Relaxed surfaces of Ge5As2Te8 (P-3m1)

Miller indices refer to the conventional cell with roughly a = 4.2 Å, c = 27.2 Å. A slab's termination, or an adsorbate's site, needn't be the most stable one. Unless it was free, the lattice is the bulk crystal's, which may come from another functional.

A (0001) slab (2 As, 5 Ge and 8 Te atoms), relaxed in r2SCAN+D4 with the first 9 atoms held:
15
Lattice="4.1506 0 0 -2.0753 3.5945 0 0 0 38.2963" pbc="T T F"
Ge 0 2.396 12.185
Te 0 0 13.954
Ge 2.075 1.198 15.674
Te 0 2.396 17.417
Ge 0 0 19.148
Te 2.075 1.198 20.879
Ge 0 2.396 22.623
Te 0 0 24.342
Ge 2.075 1.198 26.111
Te 0 2.396 7.147
As 0 0 8.645
Te 2.075 1.198 10.52
Te 0 2.396 27.776
As 0 0 29.651
Te 2.075 1.198 31.149

A (10-13) slab (8 As, 20 Ge and 32 Te atoms), relaxed in r2SCAN+D4 with the first 21 atoms held:
60
Lattice="4.1506 0 0 2.0753 29.1507 0 0 0 27.2212" pbc="T T F"
Ge 2.075 15.59 11.405
Te 2.075 28.657 11.45
Te 4.151 13.58 11.895
Ge 4.151 26.617 11.927
As 2.075 11.419 12.324
Te 2.075 24.554 12.395
Te 2.075 6.29 12.861
Te 4.151 9.564 12.875
Ge 4.151 22.502 12.868
Te 2.075 20.451 13.341
As 4.151 4.435 13.412
Te 2.075 2.274 13.841
Ge 4.151 18.388 13.809
Ge 4.151 0.264 14.331
Te 2.075 16.347 14.286
Ge 4.151 14.26 14.745
Te 4.151 27.328 14.789
Te 2.075 12.25 15.234
Ge 2.075 25.287 15.267
As 4.151 10.089 15.663
Te 4.151 23.224 15.735
Te 2.075 5.414 7.088
Ge 4.15 21.009 7.304
Ge 4.15 3.625 7.481
Te 2.075 19.211 7.475
Te 2.075 0.965 7.992
Ge 4.151 16.783 8.295
Te 2.075 14.921 8.446
Ge 2.075 28.378 8.706
Te 4.151 25.965 9.106
Te 4.151 7.94 9.443
As 4.151 12.762 9.352
Te 2.075 10.894 9.589
Ge 2.075 24.197 9.648
As 2.075 6.217 9.749
Te 4.151 21.734 10.003
Te 4.151 3.781 10.223
Ge 2.075 19.864 10.476
Ge 2.075 1.907 10.559
Te 4.151 17.585 10.912
Te 4.151 4.998 16.037
Te 2.076 8.161 16.051
As 2.075 3.083 16.443
Ge 2.075 21.009 16.459
Te 4.151 19.07 16.711
Te 4.151 1.109 17.222
Ge 2.075 16.762 17.304
Te 4.151 14.92 17.495
Ge 4.15 27.699 17.553
Ge 2.075 12.546 18.002
Te 2.075 25.951 18.107
Ge 4.151 23.509 18.49
Te 4.151 10.82 18.58
As 2.076 8.426 18.722
Te 2.075 21.762 19.14
Te 2.076 3.938 19.336
Te 4.151 6.811 19.428
Ge 4.15 19.17 19.506
As 4.151 2.216 19.616
Te 2.075 17.393 19.986

A (10-13) slab (12 As, 30 Ge and 48 Te atoms), relaxed in r2SCAN+D4 with the first 21 atoms held:
90
Lattice="4.1506 0 0 2.0753 29.1507 0 0 0 33.9003" pbc="T T F"
Ge 4.151 14.26 14.745
Te 4.151 27.328 14.789
Te 2.075 12.25 15.234
Ge 2.075 25.287 15.267
As 4.151 10.089 15.663
Te 4.151 23.224 15.735
Te 4.151 4.96 16.201
Te 2.075 8.234 16.214
Ge 2.075 21.173 16.208
Te 4.151 19.121 16.68
As 2.075 3.105 16.752
Ge 2.075 17.058 17.149
Te 4.151 0.944 17.181
Te 4.151 15.018 17.626
Ge 4.151 28.085 17.67
Ge 2.075 12.93 18.084
Te 2.075 25.998 18.129
Te 4.151 10.92 18.574
Ge 4.151 23.958 18.606
As 2.075 8.759 19.003
Te 2.075 21.894 19.074
Te 2.072 5.31 7.067
Ge 4.149 21.081 7.312
Te 2.073 19.273 7.466
Ge 4.148 3.504 7.556
Te 2.072 0.952 7.946
Ge 4.149 16.747 8.264
Te 2.073 14.912 8.45
Ge 2.072 28.392 8.618
Te 4.148 25.906 8.997
Te 4.147 7.95 9.267
As 4.151 12.569 9.38
As 2.072 6.251 9.582
Te 2.074 10.788 9.638
Ge 2.073 24.176 9.613
Te 4.148 21.722 10.029
Te 4.147 3.81 10.27
Ge 2.074 19.856 10.399
Ge 2.072 1.951 10.595
Te 4.149 17.589 10.89
Ge 2.074 15.655 11.322
Te 2.074 28.698 11.366
Ge 4.15 26.838 11.699
Te 4.15 13.465 11.874
Te 2.075 24.49 12.387
As 2.072 11.32 12.532
Te 2.072 6.395 12.93
Te 4.152 9.463 12.908
Ge 4.151 22.595 12.894
Te 2.074 20.357 13.32
As 4.149 4.701 13.508
Te 2.074 2.317 13.775
Ge 4.152 18.445 13.847
Te 2.073 16.249 14.239
Ge 4.15 0.51 14.349
Te 2.073 3.719 19.456
Ge 4.153 19.743 19.507
Te 4.152 6.952 19.595
Te 2.076 17.772 19.978
As 4.153 1.864 20.074
Ge 4.154 15.635 20.481
Te 4.151 28.897 20.506
Te 2.077 13.671 20.911
Ge 2.073 26.657 20.883
Te 4.15 24.78 21.502
Ge 4.152 11.631 21.622
Te 2.079 9.572 22.039
Ge 2.074 22.491 22.164
As 4.15 7.427 22.437
Te 4.15 20.612 22.477
Te 4.153 2.464 22.747
Te 2.082 5.507 22.736
As 2.08 0.538 23.148
Ge 2.076 18.259 23.24
Te 4.152 16.384 23.461
Te 2.081 27.699 23.767
Ge 2.078 14.065 24.097
Ge 4.15 25.176 24.259
Te 4.153 12.272 24.368
Ge 2.079 9.836 24.785
Te 2.077 23.415 24.86
Ge 4.15 20.897 25.228
Te 4.153 8.077 25.312
As 2.082 5.655 25.416
Te 2.076 19.155 25.874
Te 2.08 1.115 26.107
Te 4.155 4.049 26.104
Ge 4.152 16.552 26.25
As 2.08 28.536 26.266
Te 2.077 14.799 26.755

A (10-15) slab (16 As, 40 Ge and 64 Te atoms), relaxed in r2SCAN+D4 with the first 30 atoms held:
120
Lattice="4.1506 0 0 0 65.0075 0 0 0 26.2401" pbc="T T F"
Te 0 4.714 13.12
Te 2.075 37.217 13.12
Te 0 0.582 13.254
As 2.075 2.785 13.278
Te 2.075 28.881 13.34
Ge 0 31.018 13.32
Te 2.075 33.086 13.254
As 0 35.289 13.278
Te 0 61.385 13.34
Ge 2.075 63.522 13.32
Te 2.075 24.671 13.422
Ge 0 26.786 13.388
Te 0 57.175 13.422
Ge 2.075 59.29 13.388
Ge 0 18.346 13.539
Te 2.075 20.461 13.504
Ge 0 22.566 13.463
Ge 2.075 50.85 13.539
Te 0 52.965 13.504
Ge 2.075 55.07 13.463
As 0 9.843 13.648
Ge 0 14.114 13.606
Te 2.075 16.251 13.586
As 2.075 42.347 13.648
Ge 2.075 46.618 13.606
Te 0 48.755 13.586
Te 2.075 12.046 13.672
Te 0 44.55 13.672
Te 2.075 7.915 13.806
Te 0 40.418 13.806
Te 2.075 33.228 6.98
Te 0 0.438 7.054
Te 0 4.728 7.142
Te 2.075 28.915 7.148
Te 0 61.165 7.137
Te 0 8.756 7.189
Te 2.075 24.565 7.171
Te 2.075 37.5 7.213
Te 0 56.881 7.223
Ge 2.075 2.944 7.323
Te 2.075 20.219 7.269
Te 0 52.574 7.312
Ge 0 26.511 7.437
Ge 0 34.98 7.37
Ge 2.075 63.559 7.378
Te 2.075 15.865 7.463
Ge 0 22.139 7.498
Ge 0 30.879 7.45
Te 0 48.256 7.473
Ge 2.075 59.251 7.482
As 2.075 7.047 7.578
Ge 0 17.761 7.611
Ge 2.075 54.945 7.57
As 0 39.185 7.729
Ge 2.075 50.602 7.675
Te 2.075 11.595 7.801
As 0 13.37 7.861
Te 0 44.123 7.85
As 2.075 46.151 7.897
Ge 0 0.589 9.767
Ge 2.075 24.394 9.92
Ge 2.075 28.712 9.911
Ge 0 61.343 9.883
Ge 2.075 20.09 10.025
Ge 0 57.046 9.977
Te 2.075 2.591 10.062
Te 0 35.152 10.12
Ge 0 52.761 10.062
Te 2.075 63.361 10.123
Ge 2.075 15.841 10.248
Te 0 22.455 10.223
Te 0 26.779 10.159
Te 0 31.028 10.185
Ge 0 48.499 10.192
Te 2.075 59.064 10.217
As 0 4.789 10.316
Te 2.075 6.722 10.271
Te 0 18.127 10.33
Te 2.075 54.811 10.301
Ge 2.075 32.979 10.423
As 2.075 37.147 10.391
Te 0 39.162 10.35
Te 2.075 50.585 10.41
Te 0 13.847 10.521
As 0 44.053 10.511
Te 2.075 46.355 10.532
As 2.075 11.474 10.721
Te 0 9.686 10.78
Te 2.075 42.206 10.752
As 0 0.67 15.864
Te 2.075 2.765 15.913
Te 0 35.44 15.975
Ge 0 61.299 16.044
Ge 2.075 24.919 16.12
Ge 2.075 29.248 16.055
Te 0 31.159 16.103
Ge 0 57.012 16.13
Te 2.075 63.668 16.109
Ge 2.075 20.596 16.199
Te 0 26.843 16.201
Ge 0 52.773 16.211
Te 2.075 59.405 16.23
Ge 2.075 16.308 16.281
Te 0 18.369 16.323
Te 0 22.57 16.26
Ge 0 48.589 16.286
Te 2.075 55.136 16.31
Ge 2.075 11.955 16.394
Te 0 14.2 16.367
As 0 40.032 16.448
Ge 0 44.302 16.396
Te 2.075 46.713 16.427
Te 2.075 50.9 16.396
As 2.075 7.621 16.452
Te 0 10.042 16.519
Te 0 5.854 16.611
As 2.075 33.6 16.605
Te 2.075 38.295 16.647
Te 2.075 42.473 16.568
Te 2.075 33.816 19.05

A (11-23) slab (12 As, 30 Ge and 48 Te atoms), relaxed in r2SCAN+D4 with the first 33 atoms held:
90
Lattice="7.189 0 0 3.5945 27.7893 0 0 0 26.3105" pbc="T T F"
Te 5.991 7.965 11.09
Ge 3.595 26.859 11.175
Te 4.793 17.965 11.26
As 3.595 9.767 11.505
Te 4.793 0.757 11.563
Ge 9.585 19.608 11.638
Te 8.387 11.248 11.845
Ge 2.396 2.456 11.954
Te 7.189 21.333 12.034
Te 7.189 4.132 12.339
Ge 4.793 23.008 12.419
Te 5.991 14.217 12.528
Ge 4.793 5.856 12.735
Te 9.585 24.707 12.81
As 3.595 15.698 12.868
Te 2.396 7.5 13.113
Ge 7.189 26.394 13.198
Te 8.387 17.5 13.282
As 7.189 9.302 13.527
Te 1.198 0.292 13.585
Ge 5.991 19.143 13.66
Te 4.793 10.783 13.868
Ge 5.991 1.991 13.976
Te 3.595 20.868 14.057
Te 3.595 3.667 14.361
Ge 8.387 22.543 14.442
Te 2.396 13.752 14.55
Ge 1.198 5.391 14.758
Te 5.991 24.242 14.832
As 7.189 15.233 14.891
Te 5.991 7.035 15.135
Ge 3.595 25.929 15.22
Te 4.793 17.035 15.305
Te 4.996 18.79 7.246
Ge 7.129 0.067 7.294
Te 4.947 1.678 7.418
Ge 2.756 20.346 7.684
As 3.463 10.71 7.875
Te 8.472 12.127 7.897
Te 7.182 22.283 7.945
Ge 2.251 3.532 8.013
Te 7.196 5.147 8.214
Ge 4.974 23.793 8.519
Te 6.302 15.158 8.567
Te 9.632 25.776 8.704
As 4.272 16.786 8.835
Ge 4.8 6.873 8.877
Te 2.395 8.553 9.017
Te 8.582 18.53 9.121
Ge 7.49 27.481 9.13
Te 1.25 1.375 9.422
Ge 6.314 20.07 9.384
As 7.265 10.386 9.598
Ge 6.051 3.014 9.654
Te 3.617 21.828 9.924
Te 4.795 11.825 9.951
Te 3.606 4.698 10.165
Ge 8.334 23.308 10.27
Ge 1.042 6.157 10.713
Te 2.452 14.598 10.658
Te 5.949 25.134 10.756
As 7.358 15.978 10.955
As 3.451 9.024 15.474
Te 8.461 27.662 15.571
Te 8.36 10.405 15.716
Ge 2.487 18.935 15.794
Te 7.194 20.359 16.163
Ge 2.31 1.395 16.288
Te 7.169 3.149 16.441
Te 6.044 13.19 16.38
Ge 4.588 22.077 16.749
As 3.42 14.699 16.808
Te 9.536 23.691 16.938
Ge 4.453 4.823 16.997
Te 2.216 6.433 17.237
Ge 6.83 25.364 17.262
Te 8.421 16.373 17.377
Ge 5.816 18.33 17.535
As 6.525 8.158 17.58
Te 4.75 27.073 17.661
Ge 5.803 1.191 17.837
Te 4.509 9.817 17.824
Te 3.636 19.862 18.16
Ge 8.108 21.863 18.389
Te 3.584 2.658 18.475
Te 2.346 12.835 18.468
As 7.32 14.211 18.494
Ge 0.851 4.616 18.681
Te 5.885 23.343 18.868
Te 5.792 6.154 19.132
